Relaxed surfaces of Cu8Al2Si (C2/m)

Miller indices refer to the conventional cell with roughly a = 13.1 Å, b = 3.7 Å, c = 5.9 Å, beta = 107.0°. A slab's termination, or an adsorbate's site, needn't be the most stable one. Unless it was free, the lattice is the bulk crystal's, which may come from another functional.

A (112) slab (10 Al, 40 Cu and 5 Si atoms), relaxed in r2SCAN:
55
Lattice="6.6941 0 0 -0.4046 9.405 0 0 0 22.6254" pbc="T T F"
Al 1.808 6.242 6.999
Al 2.431 8.955 6.958
Cu 0.894 1.211 7.115
Cu 3.343 2.077 7.135
Si 5.681 2.884 7.132
Cu 1.299 3.741 7.098
Cu 6.102 5.425 7.148
Cu -0.023 8.019 7.088
Cu 5.204 0.36 7.191
Cu 3.747 4.563 7.164
Cu 4.224 7.145 7.178
Al 1.84 2.432 9.141
Cu 6.056 1.545 9.208
Cu 2.289 4.956 9.224
Si 4.626 5.784 9.18
Cu 0.292 6.606 9.207
Cu 2.675 7.493 9.213
Cu 5.058 8.305 9.232
Al 0.729 9.13 9.194
Cu 3.603 0.593 9.264
Cu 4.208 3.219 9.277
Cu -0.141 4.072 9.259
Cu 6.355 0.091 11.286
Cu 2.056 0.965 11.297
Cu 4.429 1.77 11.329
Al 0.09 2.623 11.348
Cu 2.6 3.473 11.329
Cu 5.014 4.447 11.296
Al 0.83 5.296 11.278
Cu 3.185 6.15 11.296
Cu 5.558 6.955 11.328
Cu 1.259 7.829 11.34
Si 3.605 8.662 11.313
Cu 3.407 4.701 13.348
Cu 4.94 0.427 13.412
Cu 0.628 1.314 13.418
Si 2.989 2.136 13.446
Cu 5.326 2.964 13.401
Cu 1.061 3.848 13.367
Cu 1.559 6.375 13.418
Cu 4.011 7.327 13.361
Al -0.213 8.194 13.431
Cu 2.151 9.02 13.394
Al 5.774 5.488 13.484
Cu 3.391 0.775 15.447
Cu 2.41 7.56 15.435
Cu 1.512 2.495 15.477
Cu 3.867 3.357 15.461
Cu 6.315 4.179 15.527
Si 1.934 5.036 15.493
Cu 4.272 5.843 15.491
Cu 0.026 6.709 15.51
Cu 0.538 9.306 15.538
Al 5.807 1.678 15.626
Al 4.778 8.37 15.667

A (51-1) slab (10 Al, 40 Cu and 5 Si atoms), relaxed in r2SCAN:
55
Lattice="6.8744 0 0 0.2492 9.1453 0 0 0 22.7451" pbc="T T F"
Al 0.818 2.701 6.944
Cu 1.454 0.206 7.15
Al 3.438 1.839 7.139
Cu 4.697 6.061 7.137
Cu 5.292 3.542 7.158
Cu 2.809 4.364 7.173
Cu 0.419 5.216 7.161
Si 2.287 6.853 7.176
Cu 4.14 8.486 7.206
Cu 5.854 0.984 7.252
Cu 6.693 7.659 7.267
Al 5.702 5.041 9.118
Si 0.013 0.021 9.25
Cu 2.7 8.349 9.249
Cu 4.4 0.848 9.33
Cu 1.883 1.649 9.269
Cu 6.322 2.511 9.28
Cu 3.858 3.305 9.305
Al 1.442 4.127 9.315
Cu 3.278 5.867 9.266
Cu 0.845 6.629 9.321
Cu 5.263 7.545 9.314
Cu 0.456 1.503 11.338
Cu 6.747 3.957 11.336
Cu 4.315 4.808 11.333
Al 3.683 7.327 11.298
Cu 1.257 8.186 11.316
Cu 2.991 0.675 11.409
Si 4.869 2.316 11.373
Cu 2.407 3.129 11.407
Cu 1.855 5.591 11.429
Al 6.304 6.45 11.447
Cu 5.672 8.969 11.412
Al 1.421 0.504 13.43
Cu 5.88 1.327 13.44
Cu 5.338 3.784 13.415
Cu 4.724 6.232 13.431
Cu 2.267 7.148 13.424
Cu 3.416 2.121 13.465
Cu 0.98 2.983 13.476
Si 2.851 4.611 13.495
Cu 0.412 5.428 13.496
Cu 6.709 7.91 13.479
Al 4.285 8.736 13.627
Cu 3.883 3.647 15.493
Cu 5.847 5.291 15.539
Cu 3.294 6.118 15.479
Cu 0.054 0.268 15.573
Cu 4.446 1.09 15.588
Al 6.3 2.793 15.606
Cu 1.409 4.426 15.595
Si 0.826 6.924 15.569
Cu 5.29 7.716 15.609
Cu 2.694 8.561 15.584
Al 2.046 1.93 15.801

A (010) slab (12 Al, 48 Cu and 6 Si atoms), relaxed in r2SCAN:
66
Lattice="5.7854 0 0 1.9557 12.2797 0 0 0 23.4226" pbc="T T F"
Al 0.942 3.382 7.001
Al 6.799 8.897 7.001
Si 0 0 7.128
Cu 2.137 1.071 7.082
Cu 4.545 2.045 7.114
Cu 3.196 10.235 7.114
Cu 5.604 11.209 7.082
Cu 3.337 4.325 7.172
Cu 5.609 5.64 7.21
Cu 2.132 6.64 7.21
Cu 4.404 7.955 7.172
Si 3.871 6.14 8.821
Al 2.853 2.598 8.919
Cu 5.058 3.881 8.915
Cu 1.629 4.946 8.92
Cu 6.112 7.334 8.92
Cu 2.683 8.399 8.915
Al 4.889 9.682 8.919
Cu 4.062 0.447 8.996
Cu 0.478 1.682 9.003
Cu 7.263 10.597 9.003
Cu 3.679 11.833 8.996
Cu 3.36 4.406 10.723
Cu 5.581 5.647 10.685
Cu 2.16 6.632 10.685
Cu 4.381 7.873 10.723
Cu 4.548 2.141 10.828
Al 0.953 3.415 10.775
Al 6.788 8.865 10.775
Cu 3.194 10.139 10.828
Si 0 0 10.871
Cu 2.207 1.1 10.871
Cu 5.534 11.18 10.871
Al 2.917 2.725 12.648
Cu 5.108 3.999 12.594
Cu 1.663 5.04 12.552
Si 3.871 6.14 12.552
Cu 6.078 7.24 12.552
Cu 2.633 8.28 12.594
Al 4.824 9.554 12.648
Cu 4.075 0.492 12.738
Cu 0.51 1.733 12.7
Cu 7.231 10.546 12.7
Cu 3.666 11.787 12.738
Cu 3.392 4.458 14.42
Cu 5.594 5.693 14.427
Cu 2.147 6.587 14.427
Cu 4.349 7.822 14.42
Cu 2.242 1.194 14.503
Cu 4.598 2.259 14.508
Al 1.018 3.542 14.504
Al 6.723 8.737 14.504
Cu 3.143 10.021 14.508
Cu 5.5 11.085 14.503
Si 0 0 14.602
Cu 4.047 0.5 16.213
Cu 3.694 11.78 16.213
Cu 0.533 1.815 16.251
Cu 5.111 4.095 16.309
Cu 1.734 5.069 16.34
Si 3.871 6.14 16.294
Cu 6.008 7.211 16.34
Cu 2.63 8.185 16.309
Cu 7.208 10.465 16.251
Al 2.929 2.758 16.422
Al 4.812 9.522 16.422

A (31-1) slab (8 Al, 32 Cu and 4 Si atoms), relaxed in r2SCAN with the first 17 atoms held:
44
Lattice="6.8744 0 0 2.2547 7.1444 0 0 0 24.636" pbc="T T F"
Cu 8.69 6.29 10.511
Cu 6.12 7.115 10.667
Cu 1.433 0.819 10.913
Cu 5.854 1.526 11.227
Al 3.442 2.313 11.524
Al 7.693 3.234 11.584
Cu 5.28 4.021 11.881
Cu 2.827 4.728 12.195
Cu 7.269 5.576 12.441
Cu 4.699 6.401 12.598
Si 0 0 12.897
Cu 4.43 0.743 13.196
Cu 1.86 1.568 13.353
Cu 6.302 2.417 13.599
Cu 3.849 3.123 13.913
Al 1.437 3.911 14.21
Al 5.687 4.832 14.269
Cu 4.478 2.582 7.261
Cu 1.829 3.335 7.37
Si 6.32 4.1 7.588
Cu 3.821 4.811 7.855
Cu 8.168 5.57 8.032
Cu 5.722 6.371 8.215
Cu 3.225 7.088 8.551
Al 5.444 0.717 8.742
Al 2.812 1.586 8.801
Cu 7.247 2.39 9.144
Cu 4.853 3.155 9.588
Cu 2.415 3.952 9.774
Cu 6.73 4.802 9.954
Si 4.27 5.566 10.18
Cu 3.274 5.605 14.538
Cu 7.687 6.32 14.807
Cu 2.988 0.021 15.026
Cu 0.492 0.835 15.293
Si 4.903 1.666 15.654
Cu 2.424 2.324 15.905
Cu 6.786 3.125 16.078
Cu 4.363 3.956 16.316
Cu 1.904 4.704 16.545
Al 6.366 5.358 17.018
Al 3.748 6.342 16.973
Cu 8.2 7.087 17.079
Cu 3.564 0.583 17.312
